Relaxed structures from a DFT study of an adlayer of iPr-amd on Ni/Si-terminated NiSi(010) (axes b < a < c)

They can include metastable forms and reference structures, such as a clean host or a free molecule. Learned potentials proposed many of the starting structures, and made any amorphous part.

A slab (C8H17N2Ni60Si60), relaxed in rev-vdW-DF2 with the first 48 atoms held:
147
Lattice="15.2252 0 0 -4.7476 11.3801 0 0 0 25" pbc="T T F"
Ni 6.304 1.151 6
Ni 13.917 1.151 6
Ni 0.941 2.584 6
Ni 8.554 2.584 6
Si 3.21 2.788 6
Si 10.822 2.788 6
Si -1.292 3.429 6
Si 6.32 3.429 6
Ni 2.184 4.944 6
Ni 9.797 4.944 6
Ni 4.434 6.378 6
Ni 12.046 6.378 6
Si -0.91 6.582 6
Si 6.702 6.582 6
Si 2.2 7.222 6
Si 9.813 7.222 6
Ni -1.936 8.738 6
Ni 5.677 8.738 6
Ni 0.314 10.171 6
Ni 7.926 10.171 6
Si 2.582 10.375 6
Si 10.195 10.375 6
Si -1.92 11.015 6
Si 5.693 11.015 6
Si 4.785 0.365 7.682
Si 12.397 0.365 7.682
Si 0.283 1.005 7.682
Si 7.895 1.005 7.682
Ni 2.552 1.209 7.682
Ni 10.164 1.209 7.682
Ni 4.801 2.643 7.682
Ni 12.414 2.643 7.682
Si 0.665 4.158 7.682
Si 8.277 4.158 7.682
Si 3.775 4.798 7.682
Si 11.388 4.798 7.682
Ni -1.569 5.003 7.682
Ni 6.044 5.003 7.682
Ni 0.681 6.436 7.682
Ni 8.294 6.436 7.682
Si 4.157 7.952 7.682
Si 11.77 7.952 7.682
Si -0.345 8.592 7.682
Si 7.268 8.592 7.682
Ni 1.924 8.796 7.682
Ni 9.537 8.796 7.682
Ni -3.439 10.229 7.682
Ni 4.174 10.229 7.682
Ni 6.305 1.121 9.343
Si 3.17 2.819 9.309
Si 6.342 3.395 9.311
Si 6.66 6.608 9.308
Si 9.854 7.178 9.315
Si 10.159 10.395 9.323
Si -1.886 10.983 9.317
Ni 13.895 1.16 9.368
Ni 0.917 2.591 9.359
Ni 8.564 2.556 9.372
Si 10.836 2.758 9.383
Si -1.314 3.433 9.373
Ni 9.818 4.904 9.396
Ni 2.158 4.956 9.352
Ni 12.066 6.349 9.359
Ni 4.398 6.39 9.352
Si -0.894 6.565 9.374
Si 2.172 7.233 9.376
Ni -1.925 8.711 9.351
Ni 5.647 8.753 9.377
Ni 0.329 10.147 9.362
Ni 7.892 10.188 9.394
Si 2.607 10.348 9.396
Si 5.648 11.031 9.393
Ni 2.577 1.199 10.942
Ni 4.78 2.657 10.918
Ni 6.034 5.006 10.927
Ni 8.287 6.432 10.931
Ni 9.567 8.762 10.945
Ni -3.441 10.228 10.934
Si 4.761 0.379 11.006
Si 0.324 0.976 11.003
Si 8.199 4.177 10.984
Si 3.78 4.79 11.011
Si 11.765 7.961 11.009
Si 7.304 8.531 10.985
Si 12.381 0.405 11.074
Si 7.866 1.012 11.064
Ni 10.154 1.187 11.139
Ni 12.387 2.661 11.125
Si 0.715 4.175 11.075
Si 11.426 4.782 11.092
Ni -1.535 4.983 11.084
Ni 0.659 6.452 11.097
Si 4.146 7.964 11.07
Si -0.354 8.603 11.08
Ni 1.923 8.77 11.102
Ni 4.135 10.264 11.177
Ni 8.372 2.629 12.543
Ni 9.712 4.908 12.493
Ni 5.721 8.673 12.525
Ni 7.968 10.09 12.468
Ni 13.966 1.057 12.557
Ni 6.187 1.215 12.568
Ni 1.035 2.494 12.558
Si -1.094 3.292 12.596
Ni 2.238 4.866 12.615
Ni 4.483 6.314 12.565
Ni 11.974 6.396 12.577
Si 9.823 7.194 12.638
Ni -2.022 8.769 12.585
Ni 0.193 10.205 12.595
Si 10.228 10.377 12.641
Si 3.299 2.815 12.677
Si 10.631 2.761 12.731
Si 6.254 3.514 12.693
Si 6.748 6.61 12.675
Si -1.016 6.697 12.696
Si 2.322 7.122 12.701
Si 2.409 10.509 12.673
Si 5.836 10.968 12.737
Si -1.941 11.059 12.667
H 12.051 4.124 14.274
N 10.416 0.058 14.527
N 11.11 2.318 14.469
H 5.114 9.468 14.454
C 10.795 1.194 15.142
C 11.705 3.529 15.142
H 9.801 4.584 15.185
C 5.296 10.191 15.287
H 3.207 10.796 15.404
H 13.576 2.469 15.542
H 7.374 9.6 15.516
C 10.671 4.418 15.84
C 12.964 3.273 15.978
H -1.652 4.189 15.968
H 11.128 5.399 16.041
C 3.953 10.266 16.016
C 6.435 9.559 16.089
H 3.587 9.241 16.178
H 6.194 8.498 16.254
C 10.919 1.196 16.642
H 10.314 4.012 16.797
H 11.929 0.872 16.931
H 12.752 3.033 17.027
H 4.001 10.753 17
H 10.204 0.512 17.098
H 10.747 2.19 17.053
H 6.593 10.022 17.071

A slab (C8H17N2Ni60Si60), relaxed in rev-vdW-DF2 with the first 48 atoms held:
147
Lattice="15.2252 0 0 -4.7476 11.3801 0 0 0 25" pbc="T T F"
Ni 6.304 1.151 6
Ni 13.917 1.151 6
Ni 0.941 2.584 6
Ni 8.554 2.584 6
Si 3.21 2.788 6
Si 10.822 2.788 6
Si -1.292 3.429 6
Si 6.32 3.429 6
Ni 2.184 4.944 6
Ni 9.797 4.944 6
Ni 4.434 6.378 6
Ni 12.046 6.378 6
Si -0.91 6.582 6
Si 6.702 6.582 6
Si 2.2 7.222 6
Si 9.813 7.222 6
Ni -1.936 8.738 6
Ni 5.677 8.738 6
Ni 0.314 10.171 6
Ni 7.926 10.171 6
Si 2.582 10.375 6
Si 10.195 10.375 6
Si -1.92 11.015 6
Si 5.693 11.015 6
Si 4.785 0.365 7.682
Si 12.397 0.365 7.682
Si 0.283 1.005 7.682
Si 7.895 1.005 7.682
Ni 2.552 1.209 7.682
Ni 10.164 1.209 7.682
Ni 4.801 2.643 7.682
Ni 12.414 2.643 7.682
Si 0.665 4.158 7.682
Si 8.277 4.158 7.682
Si 3.775 4.798 7.682
Si 11.388 4.798 7.682
Ni -1.569 5.003 7.682
Ni 6.044 5.003 7.682
Ni 0.681 6.436 7.682
Ni 8.294 6.436 7.682
Si 4.157 7.952 7.682
Si 11.77 7.952 7.682
Si -0.345 8.592 7.682
Si 7.268 8.592 7.682
Ni 1.924 8.796 7.682
Ni 9.537 8.796 7.682
Ni -3.439 10.229 7.682
Ni 4.174 10.229 7.682
Ni 6.305 1.121 9.343
Si 3.17 2.819 9.309
Si 6.342 3.395 9.311
Si 6.66 6.608 9.308
Si 9.854 7.178 9.315
Si 10.159 10.396 9.323
Si -1.886 10.983 9.317
Ni 13.895 1.16 9.368
Ni 0.917 2.592 9.359
Ni 8.563 2.556 9.372
Si 10.836 2.758 9.383
Si -1.314 3.434 9.373
Ni 9.818 4.904 9.396
Ni 2.158 4.956 9.352
Ni 12.067 6.349 9.359
Ni 4.397 6.391 9.352
Si -0.894 6.565 9.374
Si 2.172 7.233 9.376
Ni -1.924 8.711 9.351
Ni 5.647 8.753 9.377
Ni 0.329 10.147 9.362
Ni 7.892 10.188 9.394
Si 2.607 10.348 9.396
Si 5.648 11.031 9.393
Ni 2.577 1.199 10.941
Ni 4.78 2.657 10.918
Ni 6.034 5.006 10.926
Ni 8.287 6.432 10.931
Ni 9.567 8.763 10.945
Ni -3.441 10.228 10.933
Si 4.761 0.379 11.006
Si 0.325 0.976 11.003
Si 8.199 4.177 10.983
Si 3.78 4.79 11.011
Si 11.765 7.961 11.009
Si 7.304 8.532 10.985
Si 12.381 0.405 11.074
Si 7.866 1.012 11.064
Ni 10.154 1.187 11.139
Ni 12.388 2.661 11.124
Si 0.715 4.175 11.075
Si 11.426 4.782 11.092
Ni -1.535 4.983 11.084
Ni 0.659 6.452 11.097
Si 4.146 7.964 11.071
Si -0.354 8.603 11.08
Ni 1.923 8.771 11.102
Ni 4.135 10.264 11.178
Ni 8.372 2.629 12.543
Ni 9.711 4.909 12.493
Ni 5.721 8.674 12.525
Ni 7.969 10.09 12.468
Ni 13.966 1.056 12.556
Ni 6.187 1.215 12.569
Ni 1.036 2.494 12.558
Si -1.094 3.291 12.595
Ni 2.238 4.866 12.615
Ni 4.483 6.314 12.565
Ni 11.973 6.396 12.577
Si 9.823 7.194 12.637
Ni -2.022 8.769 12.585
Ni 0.193 10.205 12.595
Si 10.229 10.377 12.641
Si 3.299 2.815 12.677
Si 10.63 2.763 12.73
Si 6.253 3.515 12.693
Si 6.748 6.61 12.675
Si -1.016 6.697 12.695
Si 2.323 7.122 12.701
Si 2.409 10.509 12.674
Si 5.837 10.969 12.738
Si -1.942 11.06 12.667
H 12.035 4.138 14.271
N 10.422 0.062 14.528
N 11.112 2.323 14.468
H 5.106 9.476 14.457
C 10.804 1.198 15.141
C 11.698 3.539 15.14
H 9.786 4.578 15.182
C 5.298 10.197 15.289
H 3.213 10.812 15.413
H 13.58 2.498 15.539
H 7.372 9.589 15.506
C 10.655 4.416 15.84
C 12.961 3.297 15.973
H -1.663 4.219 15.958
H 11.103 5.4 16.048
C 3.959 10.282 16.024
C 6.436 9.557 16.084
H 3.588 9.261 16.195
H 6.187 8.498 16.252
C 10.944 1.196 16.64
H 10.297 4.001 16.793
H 11.96 0.877 16.916
H 12.754 3.059 17.024
H 4.014 10.777 17.004
H 10.239 0.507 17.103
H 10.771 2.188 17.056
H 6.605 10.019 17.065

A slab (C8H17N2Ni60Si60), relaxed in rev-vdW-DF2 with the first 48 atoms held:
147
Lattice="15.2252 0 0 -4.7476 11.3801 0 0 0 25" pbc="T T F"
Ni 6.304 1.151 6
Ni 13.917 1.151 6
Ni 0.941 2.584 6
Ni 8.554 2.584 6
Si 3.21 2.788 6
Si 10.822 2.788 6
Si -1.292 3.429 6
Si 6.32 3.429 6
Ni 2.184 4.944 6
Ni 9.797 4.944 6
Ni 4.434 6.378 6
Ni 12.046 6.378 6
Si -0.91 6.582 6
Si 6.702 6.582 6
Si 2.2 7.222 6
Si 9.813 7.222 6
Ni -1.936 8.738 6
Ni 5.677 8.738 6
Ni 0.314 10.171 6
Ni 7.926 10.171 6
Si 2.582 10.375 6
Si 10.195 10.375 6
Si -1.92 11.015 6
Si 5.693 11.015 6
Si 4.785 0.365 7.682
Si 12.397 0.365 7.682
Si 0.283 1.005 7.682
Si 7.895 1.005 7.682
Ni 2.552 1.209 7.682
Ni 10.164 1.209 7.682
Ni 4.801 2.643 7.682
Ni 12.414 2.643 7.682
Si 0.665 4.158 7.682
Si 8.277 4.158 7.682
Si 3.775 4.798 7.682
Si 11.388 4.798 7.682
Ni -1.569 5.003 7.682
Ni 6.044 5.003 7.682
Ni 0.681 6.436 7.682
Ni 8.294 6.436 7.682
Si 4.157 7.952 7.682
Si 11.77 7.952 7.682
Si -0.345 8.592 7.682
Si 7.268 8.592 7.682
Ni 1.924 8.796 7.682
Ni 9.537 8.796 7.682
Ni -3.439 10.229 7.682
Ni 4.174 10.229 7.682
Si 10.79 2.816 9.329
Si -1.279 3.389 9.32
Ni 12.014 6.385 9.35
Si -0.955 6.616 9.309
Si 2.231 7.172 9.308
Ni 5.69 8.714 9.349
Ni 0.282 10.173 9.341
Si 2.546 10.401 9.306
Si 5.735 10.988 9.313
Ni 13.927 1.121 9.36
Ni 6.277 1.159 9.376
Ni 0.956 2.559 9.375
Ni 8.522 2.604 9.4
Si 3.229 2.743 9.393
Si 6.29 3.439 9.384
Ni 2.203 4.903 9.394
Ni 9.769 4.954 9.361
Ni 4.45 6.348 9.363
Si 6.712 6.561 9.374
Si 9.791 7.231 9.373
Ni -1.967 8.752 9.356
Ni 7.941 10.154 9.359
Si 10.208 10.35 9.376
Si -1.946 11.039 9.395
Ni -1.582 5.001 10.927
Ni 0.652 6.46 10.933
Ni 1.923 8.779 10.899
Ni 4.184 10.23 10.913
Si 12.392 0.384 11.027
Si 7.937 0.935 10.983
Ni 10.188 1.196 10.955
Ni 12.392 2.66 10.974
Si 0.6 4.192 10.982
Si 11.393 4.794 11.014
Si 4.125 7.975 10.989
Si -0.342 8.568 11.002
Si 4.791 0.339 11.065
Si 0.306 0.995 11.067
Ni 4.779 2.632 11.138
Si 8.258 4.194 11.095
Si 3.811 4.79 11.079
Ni 6.061 4.974 11.129
Ni 8.268 6.466 11.086
Si 11.779 7.944 11.077
Si 7.27 8.639 11.074
Ni 9.552 8.773 11.093
Ni -3.459 10.225 11.095
Ni 2.592 1.176 11.177
Ni 6.374 0.965 12.532
Ni 8.534 2.498 12.499
Ni 0.875 2.63 12.523
Ni 2.091 4.993 12.477
Ni 13.872 1.195 12.564
Si 10.801 2.812 12.646
Ni 9.816 4.879 12.586
Ni 12.077 6.299 12.584
Ni 4.33 6.423 12.562
Si 6.551 6.752 12.605
Si 2.198 7.281 12.646
Ni -1.897 8.62 12.6
Ni 5.562 8.805 12.564
Ni 0.387 10.057 12.56
Ni 7.851 10.206 12.606
Si 3.147 2.935 12.737
Si 6.317 3.228 12.726
Si -1.264 3.483 12.663
Si -0.873 6.558 12.671
Si 9.932 7.133 12.698
Si 2.676 10.296 12.679
Si 10.092 10.487 12.692
Si -1.771 10.854 12.679
Si 5.716 11.07 12.683
H 7.491 4.784 14.328
H 1.693 2.074 14.449
N 3.632 2.737 14.519
N 5.832 3.597 14.473
C 4.774 3.085 15.137
H 8.253 2.587 15.21
C 6.947 4.326 15.178
C 2.403 2.311 15.28
H 1.646 4.342 15.365
H 3.134 0.272 15.533
H 5.677 6.066 15.498
C 7.98 3.429 15.866
C 1.739 3.468 16.028
H 8.893 4.016 16.045
C 6.465 5.508 16.026
C 2.511 1.005 16.067
H 1.502 0.574 16.16
H 7.312 6.193 16.18
H 0.725 3.161 16.324
C 4.911 2.794 16.607
H 5.129 1.718 16.711
H 7.645 3.024 16.831
H 2.274 3.776 16.937
H 6.088 5.225 17.018
H 2.908 1.135 17.082
H 5.733 3.339 17.061
H 4 3.01 17.167

A slab (C8H17N2Ni60Si60), relaxed in rev-vdW-DF2 with the first 48 atoms held:
147
Lattice="15.2252 0 0 -4.7476 11.3801 0 0 0 25" pbc="T T F"
Ni 6.304 1.151 6
Ni 13.917 1.151 6
Ni 0.941 2.584 6
Ni 8.554 2.584 6
Si 3.21 2.788 6
Si 10.822 2.788 6
Si -1.292 3.429 6
Si 6.32 3.429 6
Ni 2.184 4.944 6
Ni 9.797 4.944 6
Ni 4.434 6.378 6
Ni 12.046 6.378 6
Si -0.91 6.582 6
Si 6.702 6.582 6
Si 2.2 7.222 6
Si 9.813 7.222 6
Ni -1.936 8.738 6
Ni 5.677 8.738 6
Ni 0.314 10.171 6
Ni 7.926 10.171 6
Si 2.582 10.375 6
Si 10.195 10.375 6
Si -1.92 11.015 6
Si 5.693 11.015 6
Si 4.785 0.365 7.682
Si 12.397 0.365 7.682
Si 0.283 1.005 7.682
Si 7.895 1.005 7.682
Ni 2.552 1.209 7.682
Ni 10.164 1.209 7.682
Ni 4.801 2.643 7.682
Ni 12.414 2.643 7.682
Si 0.665 4.158 7.682
Si 8.277 4.158 7.682
Si 3.775 4.798 7.682
Si 11.388 4.798 7.682
Ni -1.569 5.003 7.682
Ni 6.044 5.003 7.682
Ni 0.681 6.436 7.682
Ni 8.294 6.436 7.682
Si 4.157 7.952 7.682
Si 11.77 7.952 7.682
Si -0.345 8.592 7.682
Si 7.268 8.592 7.682
Ni 1.924 8.796 7.682
Ni 9.537 8.796 7.682
Ni -3.439 10.229 7.682
Ni 4.174 10.229 7.682
Si 10.762 2.84 9.285
Si -1.233 3.377 9.297
Si -0.962 6.617 9.306
Si 2.249 7.177 9.3
Ni 5.685 8.694 9.341
Si 2.529 10.419 9.29
Si 5.733 10.963 9.286
Ni 13.948 1.101 9.395
Ni 6.268 1.173 9.352
Ni 0.969 2.549 9.365
Ni 8.504 2.61 9.361
Si 3.236 2.761 9.386
Si 6.282 3.456 9.396
Ni 2.206 4.909 9.355
Ni 9.756 4.971 9.373
Ni 4.46 6.345 9.367
Ni 11.998 6.402 9.394
Si 6.74 6.538 9.414
Si 9.753 7.249 9.411
Ni -1.97 8.752 9.372
Ni 7.944 10.129 9.375
Ni 0.279 10.183 9.358
Si 10.213 10.329 9.391
Si -1.949 11.027 9.379
Ni 10.158 1.211 10.86
Ni 12.407 2.646 10.868
Ni -1.547 4.978 10.903
Ni 0.678 6.439 10.892
Ni 1.946 8.787 10.891
Ni 4.156 10.244 10.869
Si 12.315 0.389 10.959
Si 7.903 0.976 10.986
Si 0.649 4.177 10.993
Si 11.415 4.746 10.981
Si 4.126 7.971 10.992
Si -0.305 8.557 10.99
Si 4.842 0.373 11.091
Si 0.317 0.984 11.109
Ni 2.585 1.18 11.114
Ni 4.775 2.655 11.127
Si 8.294 4.179 11.101
Si 3.77 4.82 11.102
Si 11.748 7.977 11.099
Si 7.227 8.608 11.082
Ni -3.468 10.238 11.135
Ni 6.054 4.976 11.158
Ni 8.251 6.476 11.223
Ni 9.521 8.757 11.188
Ni 13.794 1.155 12.479
Ni 8.651 2.466 12.537
Ni 12.11 6.276 12.491
Ni 7.714 10.246 12.543
Ni 6.392 1.023 12.616
Ni 0.835 2.626 12.568
Si -1.315 3.447 12.623
Ni 9.883 4.862 12.571
Ni 2.063 5.01 12.576
Ni 4.278 6.445 12.604
Si -0.838 6.556 12.636
Ni -1.869 8.612 12.562
Ni 5.513 8.857 12.569
Ni 0.443 10.045 12.556
Si -1.698 10.84 12.596
Si 10.926 2.775 12.651
Si 3.063 2.928 12.69
Si 6.479 3.266 12.682
Si 6.487 6.772 12.687
Si 2.142 7.313 12.66
Si 2.725 10.353 12.674
Si 9.975 10.385 12.712
Si 5.602 11.167 12.682
Si 9.973 7.163 12.813
H 1.007 0.352 14.226
H 9.152 4.768 14.406
N 10.431 9.997 14.456
N 9.828 7.694 14.613
H 7.783 5.827 14.876
H 11.552 5.526 15.019
H 13.954 0.943 15.129
C -4.151 11.199 15.106
C 8.761 5.442 15.201
C 10.08 8.906 15.163
H -2.33 10.069 15.504
C 9.723 6.551 15.598
C 14.855 0.818 15.751
H 0.127 1.798 15.809
C 11.117 6.003 15.913
C -2.936 10.858 15.973
H 2.442 0.376 16.052
H 8.607 4.788 16.074
H 11.806 6.798 16.235
H 9.295 6.965 16.515
H 11.054 5.246 16.709
C 9.901 9.067 16.656
H 14.541 0.545 16.769
H 8.874 8.775 16.923
H 10.025 10.102 16.955
H -3.195 10.547 16.994
H 10.596 8.45 17.241

A slab (C8H17N2Ni60Si60), relaxed in rev-vdW-DF2 with the first 48 atoms held:
147
Lattice="15.2252 0 0 -4.7476 11.3801 0 0 0 25" pbc="T T F"
Ni 6.304 1.151 6
Ni 13.917 1.151 6
Ni 0.941 2.584 6
Ni 8.554 2.584 6
Si 3.21 2.788 6
Si 10.822 2.788 6
Si -1.292 3.429 6
Si 6.32 3.429 6
Ni 2.184 4.944 6
Ni 9.797 4.944 6
Ni 4.434 6.378 6
Ni 12.046 6.378 6
Si -0.91 6.582 6
Si 6.702 6.582 6
Si 2.2 7.222 6
Si 9.813 7.222 6
Ni -1.936 8.738 6
Ni 5.677 8.738 6
Ni 0.314 10.171 6
Ni 7.926 10.171 6
Si 2.582 10.375 6
Si 10.195 10.375 6
Si -1.92 11.015 6
Si 5.693 11.015 6
Si 4.785 0.365 7.682
Si 12.397 0.365 7.682
Si 0.283 1.005 7.682
Si 7.895 1.005 7.682
Ni 2.552 1.209 7.682
Ni 10.164 1.209 7.682
Ni 4.801 2.643 7.682
Ni 12.414 2.643 7.682
Si 0.665 4.158 7.682
Si 8.277 4.158 7.682
Si 3.775 4.798 7.682
Si 11.388 4.798 7.682
Ni -1.569 5.003 7.682
Ni 6.044 5.003 7.682
Ni 0.681 6.436 7.682
Ni 8.294 6.436 7.682
Si 4.157 7.952 7.682
Si 11.77 7.952 7.682
Si -0.345 8.592 7.682
Si 7.268 8.592 7.682
Ni 1.924 8.796 7.682
Ni 9.537 8.796 7.682
Ni -3.439 10.229 7.682
Ni 4.174 10.229 7.682
Ni 0.902 2.6 9.344
Si 3.159 2.839 9.291
Si 6.366 3.363 9.292
Ni 9.816 4.913 9.349
Ni 4.391 6.388 9.348
Si 6.653 6.62 9.29
Si 9.868 7.186 9.295
Si 10.142 10.417 9.306
Si -1.877 10.96 9.298
Ni 6.33 1.092 9.399
Ni 13.877 1.168 9.363
Ni 8.576 2.544 9.367
Si 10.838 2.762 9.379
Si -1.324 3.446 9.382
Ni 2.147 4.968 9.365
Ni 12.07 6.354 9.357
Si -0.886 6.553 9.388
Si 2.16 7.258 9.411
Ni -1.913 8.699 9.372
Ni 5.638 8.754 9.377
Ni 0.341 10.135 9.362
Ni 7.879 10.196 9.403
Si 2.614 10.316 9.41
Si 5.648 11.029 9.39
Ni 2.549 1.205 10.861
Ni 4.781 2.644 10.891
Ni 6.05 4.983 10.86
Ni 8.302 6.441 10.868
Ni 9.557 8.786 10.912
Ni -3.461 10.247 10.912
Si 4.733 0.368 10.996
Si 0.299 0.996 10.987
Si 8.234 4.185 10.974
Si 3.794 4.748 10.985
Si 11.746 7.971 11.006
Si 7.305 8.519 10.974
Si 12.372 0.397 11.114
Si 7.916 0.988 11.103
Ni 10.171 1.177 11.135
Ni 12.38 2.674 11.112
Si 0.677 4.146 11.09
Si 11.387 4.862 11.086
Ni -1.554 4.976 11.12
Ni 0.652 6.439 11.131
Si 4.187 7.932 11.083
Si -0.309 8.633 11.106
Ni 1.969 8.77 11.221
Ni 4.138 10.22 11.19
Ni 6.197 1.214 12.503
Ni 4.554 6.228 12.539
Ni -2.026 8.822 12.54
Ni 7.939 10.06 12.498
Ni 13.967 1.062 12.571
Ni 1.012 2.469 12.572
Ni 8.412 2.646 12.561
Si 10.62 2.99 12.572
Si 6.279 3.516 12.64
Ni 2.256 4.781 12.591
Ni 9.641 5.049 12.555
Ni 11.929 6.44 12.611
Si 2.396 7.004 12.625
Ni 5.772 8.534 12.558
Ni 0.224 10.261 12.63
Si 10.217 10.378 12.626
Si -1.958 11.125 12.635
Si 3.298 2.722 12.666
Si -1.145 3.306 12.698
Si 6.848 6.485 12.676
Si -1.067 6.727 12.671
Si 9.8 7.324 12.683
Si 5.719 10.802 12.729
Si 2.517 10.527 12.829
H 11.636 1.125 14.189
H 0.31 9.343 14.38
N 5.271 11.285 14.459
N 3.077 10.374 14.63
H 2.052 7.691 15.024
H 0.384 11.045 15.041
C 11.141 0.698 15.083
H 7.723 10.353 15.146
C 0.627 9.991 15.234
C 4.231 10.827 15.179
H 9.796 2.377 15.465
C 2.088 9.787 15.607
H 13.141 0.462 15.841
C 7.479 11.235 15.76
C 10.687 1.907 15.909
H 11.494 2.656 15.896
C 2.374 8.31 15.878
H 3.442 8.104 16.038
H -0.001 9.648 16.071
H 2.207 10.347 16.541
C 4.365 10.816 16.685
H 1.81 7.973 16.761
H 7.216 10.894 16.772
H 10.477 1.67 16.96
H 5.383 11.041 16.987
H 4.116 9.829 17.092
H 8.443 0.176 17.151

A slab (C16H34N4Ni60Si60), relaxed in rev-vdW-DF2 with the first 48 atoms held:
174
Lattice="15.2252 0 0 -4.7476 11.3801 0 0 0 25" pbc="T T F"
Ni 6.304 1.151 6
Ni 13.917 1.151 6
Ni 0.941 2.584 6
Ni 8.554 2.584 6
Si 3.21 2.788 6
Si 10.822 2.788 6
Si -1.292 3.429 6
Si 6.32 3.429 6
Ni 2.184 4.944 6
Ni 9.797 4.944 6
Ni 4.434 6.378 6
Ni 12.046 6.378 6
Si -0.91 6.582 6
Si 6.702 6.582 6
Si 2.2 7.222 6
Si 9.813 7.222 6
Ni -1.936 8.738 6
Ni 5.677 8.738 6
Ni 0.314 10.171 6
Ni 7.926 10.171 6
Si 2.582 10.375 6
Si 10.195 10.375 6
Si -1.92 11.015 6
Si 5.693 11.015 6
Si 4.785 0.365 7.682
Si 12.397 0.365 7.682
Si 0.283 1.005 7.682
Si 7.895 1.005 7.682
Ni 2.552 1.209 7.682
Ni 10.164 1.209 7.682
Ni 4.801 2.643 7.682
Ni 12.414 2.643 7.682
Si 0.665 4.158 7.682
Si 8.277 4.158 7.682
Si 3.775 4.798 7.682
Si 11.388 4.798 7.682
Ni -1.569 5.003 7.682
Ni 6.044 5.003 7.682
Ni 0.681 6.436 7.682
Ni 8.294 6.436 7.682
Si 4.157 7.952 7.682
Si 11.77 7.952 7.682
Si -0.345 8.592 7.682
Si 7.268 8.592 7.682
Ni 1.924 8.796 7.682
Ni 9.537 8.796 7.682
Ni -3.439 10.229 7.682
Ni 4.174 10.229 7.682
Ni 9.784 4.937 9.336
Si 6.68 6.58 9.337
Si 2.192 7.183 9.341
Si 9.813 7.212 9.329
Ni 5.667 8.732 9.331
Ni 0.31 10.159 9.333
Ni 7.916 10.172 9.341
Si 2.576 10.382 9.328
Si 10.179 10.38 9.334
Si 5.707 11.005 9.33
Ni 6.292 1.148 9.366
Ni 13.909 1.153 9.38
Ni 0.935 2.587 9.403
Ni 8.544 2.587 9.396
Si 3.215 2.754 9.382
Si 10.83 2.788 9.371
Si -1.325 3.431 9.38
Si 6.306 3.426 9.37
Ni 2.19 4.917 9.413
Ni 4.431 6.358 9.36
Ni 12.042 6.363 9.363
Si -0.918 6.567 9.368
Ni -1.937 8.725 9.384
Si -1.913 11.019 9.367
Si 4.791 0.34 11.034
Si 12.377 0.375 11.04
Si 0.34 0.944 11.007
Si 7.923 0.921 10.997
Ni 10.177 1.186 11.015
Si 0.594 4.209 11.031
Si 8.257 4.208 11.032
Si 3.847 4.772 11.047
Si 11.366 4.806 11.029
Ni 8.27 6.477 10.974
Si 4.172 7.981 11.007
Si 11.684 7.964 11
Si -0.31 8.576 11.028
Si 7.256 8.633 11.027
Ni 1.946 8.786 10.951
Ni 9.52 8.803 10.983
Ni -3.441 10.217 11.005
Ni 4.191 10.23 10.986
Ni 2.607 1.172 11.127
Ni 4.791 2.626 11.102
Ni 12.379 2.676 11.127
Ni -1.591 4.983 11.112
Ni 6.083 4.985 11.091
Ni 0.637 6.469 11.092
Ni 6.339 1 12.524
Ni 13.942 1.108 12.493
Ni 8.456 2.536 12.474
Ni 0.919 2.566 12.468
Ni 2.167 4.933 12.462
Ni 4.444 6.383 12.537
Ni 11.897 6.397 12.532
Ni -1.974 8.632 12.489
Si 10.652 2.888 12.605
Ni 9.734 4.977 12.559
Si 6.678 6.731 12.608
Si 2.335 7.194 12.574
Ni 5.639 8.758 12.588
Ni 0.339 10.107 12.561
Ni 7.911 10.162 12.586
Si 3.182 2.889 12.721
Si 6.285 3.275 12.705
Si -1.209 3.391 12.747
Si -1.063 6.515 12.726
Si 9.783 7.267 12.725
Si 2.618 10.332 12.716
Si 10.174 10.414 12.695
Si -1.822 10.864 12.651
Si 5.759 11.011 12.715
H 7.437 4.856 14.334
H 0.248 7.888 14.332
H 12.555 2.178 14.377
H 1.751 1.933 14.473
N 3.673 2.642 14.507
N 5.814 3.621 14.466
N -1.55 3.878 14.525
N -0.646 6.055 14.492
C 4.796 3.037 15.127
H 8.285 2.71 15.212
C 12.933 2.773 15.23
C 6.897 4.381 15.177
C -1.145 4.994 15.157
C -0.059 7.254 15.188
C 2.479 2.176 15.283
H 1.504 4.095 15.329
H -0.556 1.477 15.396
H 1.918 6.356 15.377
H -1.997 8.229 15.365
H 3.302 0.174 15.517
H 11.186 4.05 15.48
H 5.575 6.084 15.468
C 7.956 3.526 15.877
C 13.81 1.788 16.007
H 10.973 2.371 16.007
C 11.681 3.214 15.994
C 6.367 5.549 16.014
C 1.24 6.997 15.958
C -1.075 8.105 15.956
H 1.654 0.379 16.135
C 2.64 0.864 16.061
C 1.839 3.334 16.051
H 8.831 4.16 16.08
H 1.746 7.965 16.099
H -0.643 9.107 16.108
H 13.211 0.886 16.211
H 7.19 6.26 16.182
H 5.377 1.685 16.646
C 4.98 2.713 16.588
H 0.965 2.971 16.608
C -1.295 5.076 16.653
H 7.626 3.092 16.83
H 2.518 3.821 16.763
H -2.258 5.552 16.896
H -1.333 7.697 16.942
H 14.167 2.174 16.973
H 11.88 3.495 17.037
H 5.978 5.256 17
H 1.101 6.554 16.955
H 3.022 0.995 17.081
H 5.7 3.371 17.067
H -1.273 4.089 17.115
H -0.505 5.679 17.098
H 4.053 2.747 17.157
